Relaxed structures from a DFT study of Mg at the Σ3 (112)[1-10] symmetric tilt grain boundary in bcc Mo

They can include metastable forms and reference structures, such as a clean host or a free molecule. Learned potentials proposed many of the starting structures, and made any amorphous part.

A periodic cell (1 Mg and 119 Mo atoms), relaxed in r2SCAN with the first 18 atoms held:
120
Lattice="8.9117 0 0 4.4559 8.186 0 0 0 25.8702" pbc="T T T"
Mo 2.228 0.467 0
Mo 6.684 0.467 0
Mo 2.228 3.196 0
Mo 6.684 3.196 0
Mo 6.684 5.924 0
Mo 11.14 5.924 0
Mo 4.456 2.271 1.358
Mo 8.912 2.271 1.358
Mo 4.456 5 1.358
Mo 8.912 5 1.358
Mo 4.456 7.728 1.358
Mo 8.912 7.728 1.358
Mo 4.456 2.271 24.513
Mo 8.912 2.271 24.513
Mo 4.456 5 24.513
Mo 8.912 5 24.513
Mo 4.456 7.728 24.513
Mo 8.912 7.728 24.513
Mo 2.227 1.377 2.612
Mo 6.684 1.377 2.613
Mo 6.683 4.105 2.61
Mo 11.138 4.105 2.61
Mo 6.683 6.835 2.61
Mo 11.139 6.834 2.609
Mo 4.454 0.456 3.897
Mo 8.909 0.454 3.902
Mo 4.454 3.184 3.898
Mo 8.909 3.188 3.897
Mo 4.453 5.911 3.896
Mo 8.909 5.91 3.901
Mo 2.221 2.284 5.178
Mo 6.683 2.284 5.178
Mo 6.677 5.017 5.178
Mo 11.139 5.017 5.177
Mo 6.68 7.741 5.181
Mo 11.136 7.74 5.181
Mo 4.452 1.381 6.474
Mo 8.908 1.386 6.458
Mo 4.452 4.109 6.473
Mo 8.908 4.102 6.479
Mo 4.453 6.843 6.473
Mo 8.909 6.837 6.464
Mo 2.234 0.48 7.755
Mo 6.672 0.48 7.755
Mo 2.215 3.215 7.751
Mo 6.69 3.214 7.751
Mo 6.687 5.932 7.757
Mo 11.13 5.931 7.757
Mo 4.451 2.309 9.039
Mo 4.451 5.022 9.041
Mo 8.907 5.052 9.041
Mo 4.45 7.742 8.999
Mo 8.907 7.747 9.039
Mo 8.907 2.28 9.073
Mo 2.262 1.401 10.304
Mo 6.638 1.402 10.305
Mo 6.678 4.114 10.32
Mo 11.134 4.113 10.321
Mo 11.166 6.849 10.346
Mo 6.645 6.851 10.346
Mo 4.449 0.488 11.563
Mg 8.905 0.527 11.589
Mo 4.448 3.238 11.588
Mo 8.904 3.299 11.574
Mo 4.449 5.9 11.587
Mo 8.904 5.953 11.576
Mo 2.208 2.247 12.925
Mo 6.686 2.246 12.924
Mo 6.676 4.982 12.957
Mo 11.129 4.982 12.957
Mo 6.715 7.687 12.973
Mo 11.091 7.689 12.971
Mo 4.447 0.417 14.29
Mo 8.903 0.408 14.304
Mo 4.447 3.139 14.287
Mo 8.903 3.144 14.292
Mo 4.447 5.882 14.305
Mo 8.903 5.872 14.301
Mo 2.22 1.331 15.558
Mo 6.676 1.33 15.557
Mo 2.22 4.055 15.554
Mo 6.677 4.054 15.553
Mo 6.683 6.78 15.555
Mo 11.126 6.78 15.556
Mo 4.45 2.249 16.826
Mo 8.906 2.254 16.831
Mo 4.45 4.979 16.836
Mo 8.906 4.979 16.842
Mo 4.45 7.712 16.825
Mo 8.906 7.711 16.836
Mo 2.224 0.436 18.117
Mo 6.679 0.437 18.117
Mo 2.223 3.165 18.119
Mo 6.68 3.164 18.118
Mo 6.676 5.894 18.115
Mo 11.138 5.894 18.116
Mo 4.451 1.347 19.405
Mo 8.907 1.343 19.404
Mo 4.452 4.073 19.403
Mo 8.907 4.074 19.404
Mo 4.452 6.804 19.409
Mo 8.907 6.804 19.407
Mo 2.223 2.257 20.695
Mo 6.68 2.257 20.696
Mo 6.681 4.986 20.698
Mo 11.135 4.986 20.698
Mo 6.68 7.714 20.697
Mo 11.136 7.713 20.697
Mo 4.453 0.437 21.975
Mo 8.909 0.439 21.976
Mo 4.453 3.166 21.975
Mo 8.909 3.164 21.975
Mo 4.453 5.893 21.973
Mo 8.909 5.894 21.975
Mo 2.227 1.366 23.261
Mo 6.683 1.366 23.261
Mo 6.683 4.094 23.26
Mo 11.139 4.095 23.26
Mo 6.682 6.824 23.26
Mo 11.139 6.824 23.26

A periodic cell (1 Mg and 119 Mo atoms), relaxed in r2SCAN with the first 18 atoms held:
120
Lattice="8.9117 0 0 4.4559 8.186 0 0 0 25.8702" pbc="T T T"
Mo 2.228 0.467 0
Mo 6.684 0.467 0
Mo 2.228 3.196 0
Mo 6.684 3.196 0
Mo 6.684 5.924 0
Mo 11.14 5.924 0
Mo 4.456 2.271 1.358
Mo 8.912 2.271 1.358
Mo 4.456 5 1.358
Mo 8.912 5 1.358
Mo 4.456 7.728 1.358
Mo 8.912 7.728 1.358
Mo 4.456 2.271 24.513
Mo 8.912 2.271 24.513
Mo 4.456 5 24.513
Mo 8.912 5 24.513
Mo 4.456 7.728 24.513
Mo 8.912 7.728 24.513
Mo 2.227 1.372 2.611
Mo 6.683 1.371 2.611
Mo 6.682 4.1 2.61
Mo 11.139 4.1 2.61
Mo 6.683 6.83 2.612
Mo 11.139 6.829 2.61
Mo 4.454 0.448 3.895
Mo 8.908 0.447 3.894
Mo 4.454 3.176 3.897
Mo 8.91 3.175 3.897
Mo 4.452 5.903 3.896
Mo 8.909 5.903 3.895
Mo 2.223 2.268 5.177
Mo 6.68 2.271 5.177
Mo 6.68 4.998 5.177
Mo 11.136 5.002 5.177
Mo 6.68 7.725 5.175
Mo 11.135 7.727 5.179
Mo 4.452 1.366 6.469
Mo 8.908 1.366 6.468
Mo 4.451 4.094 6.465
Mo 8.909 4.095 6.465
Mo 4.456 6.826 6.464
Mo 8.905 6.826 6.465
Mo 2.225 0.459 7.755
Mo 6.68 0.457 7.752
Mo 2.224 3.192 7.751
Mo 6.68 3.186 7.762
Mo 6.68 5.913 7.762
Mo 11.136 5.912 7.764
Mo 4.457 2.282 9.031
Mo 8.9 2.281 9.031
Mo 4.443 5.015 9.028
Mo 8.914 5.014 9.028
Mo 4.447 7.736 9.039
Mo 8.91 7.737 9.039
Mo 6.677 1.346 10.324
Mo 2.22 1.351 10.287
Mo 2.221 4.068 10.333
Mo 6.677 4.081 10.326
Mo 6.677 6.801 10.321
Mo 11.132 6.823 10.324
Mo 4.429 0.463 11.59
Mo 8.921 0.463 11.588
Mo 4.475 3.199 11.566
Mo 8.875 3.201 11.567
Mo 4.441 5.914 11.571
Mo 8.909 5.914 11.571
Mg 2.219 2.201 12.936
Mo 6.674 2.244 12.938
Mo 6.674 4.996 12.938
Mo 11.129 5.03 12.937
Mo 6.673 7.615 12.938
Mo 11.131 7.723 12.938
Mo 4.428 0.454 14.282
Mo 8.921 0.454 14.283
Mo 4.475 3.191 14.306
Mo 8.875 3.189 14.305
Mo 4.44 5.904 14.299
Mo 8.908 5.906 14.299
Mo 6.676 1.34 15.549
Mo 2.219 4.062 15.538
Mo 6.676 4.076 15.547
Mo 11.132 6.818 15.548
Mo 2.219 1.345 15.586
Mo 6.676 6.795 15.553
Mo 4.457 2.276 16.841
Mo 8.899 2.275 16.841
Mo 4.442 5.009 16.844
Mo 8.914 5.008 16.844
Mo 4.447 7.73 16.834
Mo 8.909 7.731 16.834
Mo 2.224 0.454 18.117
Mo 6.679 0.451 18.12
Mo 2.224 3.186 18.12
Mo 6.679 3.181 18.11
Mo 6.679 5.907 18.111
Mo 11.135 5.906 18.107
Mo 4.452 1.362 19.403
Mo 8.908 1.362 19.403
Mo 4.45 4.09 19.407
Mo 8.909 4.09 19.407
Mo 4.456 6.822 19.407
Mo 8.904 6.822 19.407
Mo 2.224 2.266 20.694
Mo 6.68 2.269 20.695
Mo 6.68 4.996 20.695
Mo 11.136 5 20.695
Mo 6.68 7.723 20.697
Mo 11.136 7.725 20.693
Mo 4.454 0.445 21.976
Mo 8.908 0.445 21.977
Mo 4.453 3.174 21.974
Mo 8.91 3.173 21.974
Mo 4.453 5.901 21.975
Mo 8.909 5.901 21.976
Mo 2.228 1.37 23.26
Mo 6.683 1.369 23.26
Mo 6.683 4.098 23.262
Mo 11.139 4.098 23.26
Mo 6.683 6.828 23.259
Mo 11.139 6.827 23.261

A periodic cell (1 Mg and 119 Mo atoms), relaxed in r2SCAN with the first 18 atoms held:
120
Lattice="8.9117 0 0 4.4559 8.186 0 0 0 25.8702" pbc="T T T"
Mo 2.228 0.467 0
Mo 6.684 0.467 0
Mo 2.228 3.196 0
Mo 6.684 3.196 0
Mo 6.684 5.924 0
Mo 11.14 5.924 0
Mo 4.456 2.271 1.358
Mo 8.912 2.271 1.358
Mo 4.456 5 1.358
Mo 8.912 5 1.358
Mo 4.456 7.728 1.358
Mo 8.912 7.728 1.358
Mo 4.456 2.271 24.513
Mo 8.912 2.271 24.513
Mo 4.456 5 24.513
Mo 8.912 5 24.513
Mo 4.456 7.728 24.513
Mo 8.912 7.728 24.513
Mo 2.227 1.365 2.615
Mo 6.683 1.369 2.612
Mo 6.683 4.097 2.611
Mo 11.139 4.099 2.612
Mo 6.683 6.823 2.61
Mo 11.139 6.824 2.616
Mo 4.453 0.441 3.9
Mo 8.911 0.441 3.9
Mo 4.452 3.17 3.896
Mo 8.912 3.17 3.896
Mo 4.457 5.903 3.896
Mo 8.906 5.902 3.896
Mo 2.224 2.264 5.166
Mo 6.68 2.259 5.183
Mo 6.68 4.987 5.185
Mo 11.136 4.981 5.184
Mo 6.681 7.72 5.186
Mo 11.136 7.716 5.175
Mo 4.461 1.353 6.463
Mo 8.899 1.353 6.464
Mo 4.443 4.087 6.459
Mo 8.916 4.087 6.459
Mo 4.445 6.802 6.465
Mo 8.915 6.802 6.465
Mo 2.223 0.426 7.705
Mo 6.68 0.423 7.755
Mo 2.224 3.151 7.779
Mo 6.68 3.171 7.76
Mo 6.68 5.886 7.759
Mo 11.136 5.916 7.759
Mo 4.495 2.275 9.013
Mo 8.862 2.275 9.013
Mo 4.449 4.988 9.032
Mo 8.908 4.988 9.032
Mo 4.476 7.73 9.057
Mo 8.88 7.731 9.056
Mg 2.221 1.333 10.334
Mo 6.677 1.328 10.322
Mo 6.677 4.064 10.336
Mo 11.132 4.107 10.311
Mo 6.677 6.736 10.323
Mo 11.133 6.776 10.321
Mo 4.489 0.4 11.611
Mo 8.861 0.4 11.608
Mo 4.426 3.139 11.563
Mo 8.925 3.137 11.564
Mo 4.446 5.881 11.587
Mo 8.905 5.882 11.586
Mo 6.674 2.271 12.942
Mo 6.673 4.977 12.941
Mo 11.129 4.991 12.939
Mo 6.673 7.723 12.918
Mo 11.13 7.713 12.929
Mo 2.219 2.288 12.971
Mo 4.445 0.485 14.306
Mo 8.904 0.487 14.305
Mo 4.447 3.212 14.298
Mo 8.902 3.214 14.298
Mo 4.446 5.938 14.297
Mo 8.902 5.938 14.297
Mo 6.676 1.373 15.542
Mo 6.676 6.836 15.543
Mo 2.22 1.372 15.554
Mo 6.676 4.1 15.551
Mo 11.132 4.104 15.554
Mo 11.132 6.832 15.551
Mo 4.449 2.301 16.836
Mo 8.906 2.301 16.837
Mo 4.452 5.03 16.835
Mo 8.904 5.029 16.834
Mo 4.45 7.757 16.834
Mo 8.906 7.757 16.834
Mo 2.223 0.472 18.113
Mo 6.679 0.471 18.114
Mo 2.223 3.2 18.115
Mo 6.679 3.199 18.114
Mo 6.679 5.929 18.115
Mo 11.135 5.929 18.117
Mo 4.451 1.376 19.407
Mo 8.907 1.376 19.407
Mo 4.452 4.105 19.406
Mo 8.907 4.106 19.406
Mo 4.452 6.833 19.406
Mo 8.907 6.833 19.406
Mo 2.224 2.28 20.695
Mo 6.68 2.28 20.695
Mo 6.68 5.009 20.694
Mo 11.136 5.009 20.695
Mo 6.68 7.737 20.695
Mo 11.136 7.738 20.695
Mo 4.453 0.453 21.974
Mo 8.91 0.454 21.974
Mo 4.453 3.182 21.974
Mo 8.909 3.182 21.975
Mo 4.453 5.911 21.973
Mo 8.909 5.911 21.974
Mo 2.227 1.375 23.26
Mo 6.683 1.375 23.26
Mo 6.683 4.103 23.26
Mo 11.139 4.103 23.26
Mo 6.683 6.831 23.261
Mo 11.139 6.832 23.26

A slab (1 Mg and 119 Mo atoms), relaxed in r2SCAN with the first 18 atoms held:
120
Lattice="8.9117 0 0 4.4559 8.186 0 0 0 37.14" pbc="T T F"
Mo 4.454 2.361 16.59
Mo 8.91 2.361 16.59
Mo 4.454 5.09 16.59
Mo 8.91 5.09 16.59
Mo 4.454 7.818 16.59
Mo 8.91 7.818 16.59
Mo 2.226 0.507 17.919
Mo 6.682 0.507 17.919
Mo 2.226 3.236 17.919
Mo 6.682 3.236 17.919
Mo 6.682 5.965 17.919
Mo 11.138 5.965 17.919
Mo 4.454 2.205 19.281
Mo 8.91 2.205 19.281
Mo 4.454 4.934 19.281
Mo 8.91 4.934 19.281
Mo 4.454 7.663 19.281
Mo 8.91 7.663 19.281
Mg 8.907 0.445 6.117
Mo 4.454 0.468 6.516
Mo 4.45 3.171 6.523
Mo 8.907 3.336 6.52
Mo 4.453 5.774 6.526
Mo 8.908 6.02 6.528
Mo 2.271 1.447 7.625
Mo 6.634 1.448 7.626
Mo 6.718 4.151 7.606
Mo 11.098 4.152 7.605
Mo 6.617 6.885 7.578
Mo 11.2 6.884 7.578
Mo 8.91 2.36 8.828
Mo 4.453 2.383 8.9
Mo 4.454 5.082 8.88
Mo 8.91 5.159 8.89
Mo 4.453 7.842 8.889
Mo 8.91 7.838 8.889
Mo 2.222 0.549 10.164
Mo 6.686 0.549 10.163
Mo 2.21 3.278 10.176
Mo 6.697 3.278 10.177
Mo 6.685 6.002 10.161
Mo 11.135 6.001 10.161
Mo 4.454 1.443 11.484
Mo 8.91 1.453 11.484
Mo 4.454 4.176 11.484
Mo 8.91 4.172 11.472
Mo 4.454 6.915 11.456
Mo 8.91 6.91 11.495
Mo 6.679 7.801 12.747
Mo 11.14 7.801 12.746
Mo 2.221 2.344 12.755
Mo 6.686 2.344 12.755
Mo 6.677 5.081 12.757
Mo 11.144 5.081 12.757
Mo 4.454 0.538 14.037
Mo 8.909 0.529 14.029
Mo 4.454 3.265 14.035
Mo 8.91 3.268 14.034
Mo 4.455 5.992 14.039
Mo 8.91 5.992 14.032
Mo 2.226 1.452 15.312
Mo 6.684 1.452 15.311
Mo 6.682 4.18 15.315
Mo 11.138 4.18 15.314
Mo 6.684 6.911 15.316
Mo 11.137 6.91 15.316
Mo 2.226 1.325 20.534
Mo 6.683 1.325 20.533
Mo 2.227 4.054 20.534
Mo 6.683 4.054 20.533
Mo 6.683 6.783 20.534
Mo 11.138 6.783 20.534
Mo 4.455 0.398 21.832
Mo 8.911 0.398 21.832
Mo 4.455 3.126 21.832
Mo 8.911 3.126 21.832
Mo 4.455 5.855 21.831
Mo 8.911 5.856 21.832
Mo 2.228 2.227 23.103
Mo 6.684 2.227 23.103
Mo 6.684 4.956 23.103
Mo 11.139 4.956 23.103
Mo 6.683 7.684 23.103
Mo 11.14 7.684 23.103
Mo 4.456 1.304 24.397
Mo 8.912 1.304 24.397
Mo 4.456 4.032 24.397
Mo 8.912 4.032 24.397
Mo 4.456 6.761 24.397
Mo 8.912 6.761 24.397
Mo 2.228 0.409 25.66
Mo 6.684 0.409 25.66
Mo 2.228 3.137 25.66
Mo 6.684 3.137 25.66
Mo 6.684 5.866 25.66
Mo 11.14 5.866 25.66
Mo 4.456 2.236 26.988
Mo 8.912 2.236 26.988
Mo 4.456 4.964 26.988
Mo 8.912 4.964 26.988
Mo 4.456 7.693 26.988
Mo 8.912 7.693 26.988
Mo 2.228 1.353 28.265
Mo 6.684 1.353 28.265
Mo 2.228 4.081 28.265
Mo 6.684 4.081 28.265
Mo 6.684 6.81 28.265
Mo 11.14 6.81 28.265
Mo 4.456 0.368 29.557
Mo 8.912 0.368 29.557
Mo 4.456 3.097 29.557
Mo 8.912 3.097 29.557
Mo 4.456 5.826 29.557
Mo 8.912 5.826 29.557
Mo 2.229 2.173 30.635
Mo 6.684 2.173 30.635
Mo 6.684 4.902 30.635
Mo 11.14 4.902 30.635
Mo 6.684 7.631 30.635
Mo 11.14 7.631 30.635

A slab (1 Mg and 120 Mo atoms), relaxed in r2SCAN with the first 18 atoms held:
121
Lattice="8.9117 0 0 4.4559 8.186 0 0 0 37.14" pbc="T T F"
Mo 4.454 2.361 16.59
Mo 8.91 2.361 16.59
Mo 4.454 5.09 16.59
Mo 8.91 5.09 16.59
Mo 4.454 7.818 16.59
Mo 8.91 7.818 16.59
Mo 2.226 0.507 17.919
Mo 6.682 0.507 17.919
Mo 2.226 3.236 17.919
Mo 6.682 3.236 17.919
Mo 6.682 5.965 17.919
Mo 11.138 5.965 17.919
Mo 4.454 2.205 19.281
Mo 8.91 2.205 19.281
Mo 4.454 4.934 19.281
Mo 8.91 4.934 19.281
Mo 4.454 7.663 19.281
Mo 8.91 7.663 19.281
Mg 2.224 2.266 4.954
Mo 4.431 0.511 6.482
Mo 8.928 0.51 6.483
Mo 4.484 3.208 6.504
Mo 8.873 3.207 6.504
Mo 4.461 5.949 6.5
Mo 8.898 5.951 6.5
Mo 11.134 4.141 7.544
Mo 2.223 1.393 7.617
Mo 6.679 1.394 7.579
Mo 6.68 4.143 7.604
Mo 6.679 6.855 7.595
Mo 11.134 6.873 7.58
Mo 4.454 2.391 8.886
Mo 8.908 2.391 8.886
Mo 4.449 5.124 8.879
Mo 8.913 5.124 8.88
Mo 4.444 7.84 8.89
Mo 8.918 7.84 8.89
Mo 2.226 0.541 10.159
Mo 6.681 0.541 10.155
Mo 2.225 3.282 10.161
Mo 6.682 3.272 10.161
Mo 6.681 6.003 10.162
Mo 11.137 5.997 10.152
Mo 4.452 1.454 11.484
Mo 8.911 1.454 11.484
Mo 4.453 4.182 11.485
Mo 8.911 4.182 11.485
Mo 4.452 6.91 11.479
Mo 8.911 6.911 11.479
Mo 2.225 2.344 12.748
Mo 11.137 7.802 12.749
Mo 6.681 2.342 12.752
Mo 6.681 5.07 12.752
Mo 11.137 5.074 12.751
Mo 6.681 7.8 12.754
Mo 4.454 0.536 14.033
Mo 8.91 0.536 14.033
Mo 4.453 3.265 14.035
Mo 8.911 3.265 14.035
Mo 4.453 5.993 14.039
Mo 8.91 5.993 14.04
Mo 2.226 1.45 15.314
Mo 6.682 1.451 15.312
Mo 6.682 4.179 15.312
Mo 11.138 4.178 15.312
Mo 6.682 6.909 15.313
Mo 11.138 6.909 15.313
Mo 2.227 1.326 20.535
Mo 6.683 1.326 20.535
Mo 2.227 4.054 20.535
Mo 6.683 4.055 20.535
Mo 6.683 6.784 20.534
Mo 11.138 6.783 20.535
Mo 4.455 0.399 21.834
Mo 8.911 0.399 21.834
Mo 4.455 3.127 21.833
Mo 8.911 3.127 21.833
Mo 4.455 5.856 21.833
Mo 8.911 5.856 21.833
Mo 2.228 2.228 23.105
Mo 6.684 2.228 23.105
Mo 6.684 4.956 23.105
Mo 11.14 4.956 23.105
Mo 6.684 7.685 23.105
Mo 11.139 7.685 23.105
Mo 4.456 1.304 24.399
Mo 8.912 1.304 24.399
Mo 4.456 4.033 24.399
Mo 8.912 4.033 24.399
Mo 4.456 6.762 24.399
Mo 8.912 6.762 24.399
Mo 2.228 0.409 25.663
Mo 6.684 0.409 25.663
Mo 2.228 3.138 25.663
Mo 6.684 3.138 25.663
Mo 6.684 5.867 25.663
Mo 11.14 5.867 25.663
Mo 4.456 2.237 26.991
Mo 8.912 2.237 26.991
Mo 4.456 4.965 26.991
Mo 8.912 4.965 26.991
Mo 4.456 7.694 26.991
Mo 8.912 7.694 26.991
Mo 2.229 1.354 28.268
Mo 6.684 1.354 28.268
Mo 2.229 4.082 28.268
Mo 6.684 4.082 28.268
Mo 6.684 6.811 28.268
Mo 11.14 6.811 28.268
Mo 4.456 0.369 29.561
Mo 8.912 0.369 29.561
Mo 4.456 3.098 29.561
Mo 8.912 3.098 29.561
Mo 4.456 5.827 29.561
Mo 8.912 5.827 29.561
Mo 2.229 2.174 30.639
Mo 6.685 2.175 30.639
Mo 6.685 4.903 30.639
Mo 11.14 4.903 30.639
Mo 6.684 7.632 30.639
Mo 11.14 7.632 30.639
